Relaxed structures from a DFT study of interstitial F in amorphous In-Ga-Zn oxide (In:Ga:Zn = 2:1:2)

They can include metastable forms and reference structures, such as a clean host or a free molecule. Learned potentials proposed many of the starting structures, and made any amorphous part.

A periodic cell (FGa14In28O91Zn28, charge -1), relaxed in r2SCAN:
162
Lattice="12.7584 0 0 0 12.7584 0 0 0 12.7584" pbc="T T T"
O 3.64 1.692 0.057
O 3.177 8.27 0.111
Zn 11.219 3.029 0.24
Zn 4.589 6.812 0.191
Zn 4.453 10.042 0.15
In 0.611 5.694 0.259
In 8.353 5.375 0.367
Ga 0.491 11.817 0.383
O 8.943 0.42 0.477
In 5.773 2.608 0.623
Zn 10.179 10.556 0.598
O 10.815 8.534 0.685
O 9.532 3.797 1.047
O 6.077 10.936 1.108
In 7.32 9.121 1.198
O 11.636 11.695 1.329
O 1.575 2.789 1.429
Zn 12.629 8.893 1.399
O 8.203 7.101 1.53
O 1.811 12.564 1.492
O 0.93 7.19 1.708
O 4.136 6.437 1.949
O 11.32 1.955 1.966
O 4.424 3.37 1.993
O 12.295 4.836 2.013
O 3.629 10.124 2.048
In 8.992 1.843 2.051
In 3.146 1.624 2.223
O 6.969 2.003 2.222
In 2.788 8.095 2.219
O 9.026 9.927 2.267
Ga 11.344 0.222 2.575
Zn 0.131 3.073 2.612
In 9.882 7.975 2.612
Ga 2.244 11.216 2.625
Zn 10.41 4.439 2.678
O 0.978 9.918 2.704
Ga 4.716 4.969 2.846
O 6.251 8.732 3.104
In 5.328 10.842 3.067
O 4.398 0.139 3.18
O 6.533 5.165 3.184
Zn 12.514 6.527 3.222
Zn 7.12 6.951 3.282
O 11.716 8.448 3.416
O 9.685 0.257 3.451
Zn 8.678 11.304 3.472
Zn 6.111 1.06 3.644
O 10.509 6.052 3.634
O 9.289 3.189 3.834
O 12.527 12.48 3.912
O 6.921 11.977 3.958
In 12.264 10.297 4.211
Zn 7.483 3.945 4.343
O 3.085 8.057 4.258
O 3.041 2.043 4.368
O 8.618 7.683 4.383
O 2.444 11.51 4.431
O 3.843 4.962 4.466
O 12.491 2.717 4.553
O 0.669 6.22 4.917
O 10.269 10.706 4.944
Ga 3.203 0.319 5.033
Zn 2.681 6.363 5.036
O 6.235 2.478 5.054
Zn 6.056 8.58 5.113
O 4.905 10.205 5.074
Ga 0.133 0.987 5.191
Ga 9.702 6.328 5.319
In 2.879 9.716 5.432
Zn 0.307 4.403 5.478
Zn 9.821 12.514 5.495
In 10.347 2.937 5.615
In 4.244 3.305 5.602
Zn 9.296 9.136 5.608
O 8.241 5.237 5.703
O 0.69 9.529 5.774
Zn 12.64 7.614 6.049
O 7.481 9.691 6.023
In 6.343 11.503 5.987
O 4.631 0.081 6.221
O 1.609 0.616 6.175
O 11.28 0.909 6.24
O 11.182 4.771 6.16
O 10.612 7.721 6.258
O 8.112 12.75 6.405
Zn 7.295 1.92 6.586
O 1.835 3.842 6.571
O 5.644 7.606 6.867
O 2.56 6.684 6.957
O 8.929 2.749 7.077
O 5.5 4.318 7.109
In 6.957 5.848 7.234
Zn 1.762 2.072 7.474
O 3.027 9.738 7.549
O 3.772 2.308 7.627
Ga 2.004 5.171 7.838
In 0.876 9.935 7.845
Ga 4.693 0.704 7.949
O 8.329 7.394 7.877
Zn 11.46 4.982 8.04
O 12.709 8.034 7.999
In 7.068 9.071 8.029
Ga 11.697 0.411 8.068
In 3.797 7.818 8.132
O 6.1 11.131 8.114
O 6.463 1.211 8.284
Zn 10.73 8.058 8.291
O 12.22 11.44 8.343
In 8.175 12.259 8.448
O 0.242 1.616 8.538
Ga 4.641 3.686 8.607
O 8.769 10.275 8.564
O 0.488 5.226 8.83
O 10.072 0.598 8.917
Zn 9.473 2.621 8.888
O 3.373 4.904 9.039
O 10.468 6.28 9.155
O 7.382 5.338 9.308
O 3.868 0.012 9.422
O 11.057 3.603 9.367
O 5.222 8.772 9.407
Ga 8.674 6.622 9.648
Zn 0.56 7.038 9.568
In 4.561 10.804 9.617
O 2.55 7.468 9.893
O 1.217 9.978 9.852
O 10.855 8.934 10.137
O 5.355 3.205 10.189
In 6.802 1.701 10.343
In 12.713 2.678 10.337
O 7.79 8.149 10.392
In 12.285 10.919 10.485
O 7.947 12.526 10.502
O 8.655 2.516 10.618
In 9.079 9.979 10.567
Zn 10.788 4.986 10.73
Zn 3.179 5.816 10.733
Zn 6.303 4.806 10.788
O 1.914 2.338 10.921
Ga 6.039 8.014 10.908
F 6.145 10.684 11.04
O 5.116 6.373 11.114
In 9.78 0.699 11.249
In 2.792 0.321 11.293
O 10.529 11.423 11.377
O 9.459 6.162 11.53
O 0.209 7.214 11.512
In 1.878 8.908 11.452
O 3.461 10.924 11.46
O 0.778 12.483 11.46
O 11.497 1.683 11.689
Zn 11.051 7.761 11.691
O 12.229 4.321 11.879
O 6.101 1.005 12.14
O 2.484 4.938 12.309
Ga 2.401 3.099 12.531
O 8.399 10.236 12.482
In 7.236 12.07 12.545
O 6.63 4.389 12.639
O 0.454 10.021 12.594
O 5.817 8.431 12.671

A periodic cell (FGa14In28O91Zn28, charge -1), relaxed in HSE06:
162
Lattice="12.7584 0 0 0 12.7584 0 0 0 12.7584" pbc="T T T"
O 3.652 1.697 0.059
O 3.156 8.304 0.113
Zn 11.207 3.01 0.233
Zn 4.579 6.858 0.2
Zn 4.427 10.068 0.169
In 0.6 5.674 0.265
In 8.37 5.378 0.358
Ga 0.507 11.803 0.391
O 8.946 0.441 0.47
In 5.801 2.625 0.631
Zn 10.189 10.547 0.589
O 10.812 8.531 0.686
O 9.531 3.802 1.05
O 6.087 10.957 1.113
In 7.314 9.143 1.186
O 11.637 11.706 1.312
Zn 12.622 8.89 1.411
O 1.602 2.77 1.454
O 8.202 7.11 1.501
O 1.815 12.553 1.496
O 0.929 7.186 1.696
O 4.122 6.444 1.949
O 11.317 1.953 1.965
O 4.442 3.381 1.979
O 12.31 4.829 2.024
In 8.996 1.851 2.052
O 3.628 10.12 2.068
In 3.183 1.629 2.223
O 6.981 1.996 2.221
In 2.777 8.094 2.22
O 9.014 9.923 2.258
Ga 11.337 0.219 2.565
Zn 0.14 3.059 2.609
In 9.872 7.984 2.6
Ga 2.245 11.216 2.633
Zn 10.422 4.435 2.678
O 0.968 9.933 2.713
Ga 4.706 4.977 2.846
O 6.251 8.743 3.096
In 5.33 10.846 3.067
O 4.409 0.138 3.165
O 6.516 5.177 3.202
Zn 12.514 6.529 3.225
Zn 7.115 6.962 3.24
O 9.681 0.26 3.441
O 11.703 8.455 3.403
Zn 8.676 11.306 3.463
Zn 6.121 1.06 3.648
O 10.493 6.064 3.616
O 9.295 3.196 3.836
O 12.505 12.471 3.909
O 6.916 11.968 3.969
In 12.252 10.295 4.208
O 3.045 8.064 4.254
O 3.101 2.044 4.369
Zn 7.487 3.965 4.358
O 8.608 7.691 4.36
O 2.456 11.521 4.43
O 3.834 4.954 4.463
O 12.49 2.704 4.551
O 0.665 6.226 4.924
O 10.259 10.704 4.928
Ga 3.217 0.326 5.036
O 6.255 2.483 5.065
Zn 2.682 6.366 5.055
Zn 6.054 8.601 5.116
O 4.893 10.21 5.067
Ga 0.127 0.976 5.181
Ga 9.68 6.341 5.293
In 2.858 9.723 5.413
Zn 0.307 4.403 5.484
Zn 9.823 12.51 5.498
In 10.363 2.933 5.599
In 4.279 3.315 5.596
Zn 9.284 9.136 5.596
O 8.229 5.265 5.721
O 0.664 9.549 5.772
Zn 12.614 7.631 6.034
O 7.473 9.696 6.034
In 6.336 11.496 5.989
O 1.613 0.632 6.148
O 4.643 0.075 6.22
O 11.29 0.895 6.242
O 11.187 4.748 6.151
O 10.587 7.712 6.246
O 8.111 12.724 6.419
Zn 7.319 1.895 6.59
O 1.82 3.841 6.582
O 5.645 7.627 6.893
O 2.617 6.653 6.982
O 8.959 2.726 7.053
O 5.484 4.357 7.113
In 6.95 5.874 7.25
Zn 1.769 2.07 7.461
O 2.977 9.715 7.508
O 3.797 2.308 7.598
Ga 2.011 5.16 7.848
Ga 4.708 0.706 7.943
O 8.313 7.419 7.905
In 0.865 9.922 7.852
Zn 11.456 4.968 8.031
O 12.684 8.043 7.984
In 7.053 9.083 8.031
Ga 11.712 0.402 8.067
In 3.785 7.857 8.139
O 6.091 11.137 8.113
O 6.473 1.208 8.291
Zn 10.706 8.029 8.29
O 12.253 11.442 8.363
O 0.261 1.595 8.549
In 8.17 12.255 8.46
Ga 4.643 3.679 8.596
O 8.731 10.28 8.597
O 0.479 5.249 8.799
O 10.082 0.573 8.904
Zn 9.511 2.592 8.868
O 3.326 4.816 9.077
O 10.439 6.248 9.143
O 7.364 5.362 9.31
O 3.873 0.027 9.411
O 11.09 3.577 9.358
O 5.204 8.804 9.421
Zn 0.549 7.039 9.544
Ga 8.663 6.627 9.661
In 4.618 10.855 9.669
O 2.543 7.444 9.889
O 1.192 9.921 9.871
O 10.817 8.896 10.139
O 5.385 3.209 10.164
In 6.825 1.721 10.343
In 12.713 2.643 10.347
O 7.782 8.133 10.434
In 12.311 10.943 10.493
O 7.945 12.55 10.503
O 8.681 2.504 10.593
In 9.079 9.96 10.577
Zn 10.791 4.961 10.71
Zn 3.177 5.791 10.73
Zn 6.282 4.822 10.79
Ga 6.025 8.03 10.912
O 1.896 2.32 10.957
F 6.206 10.676 11.037
O 5.101 6.389 11.126
In 9.779 0.685 11.241
In 2.807 0.333 11.298
O 10.537 11.412 11.348
O 9.474 6.145 11.532
O 0.198 7.189 11.511
In 1.807 8.825 11.464
O 3.525 11.019 11.476
O 0.801 12.462 11.468
O 11.487 1.665 11.68
Zn 11.03 7.742 11.694
O 12.221 4.307 11.887
O 6.136 1.04 12.144
O 2.46 4.927 12.317
O 8.405 10.26 12.483
Ga 2.403 3.091 12.551
O 6.661 4.389 12.631
O 0.455 10.011 12.602
In 7.246 12.094 12.555
O 5.802 8.46 12.671
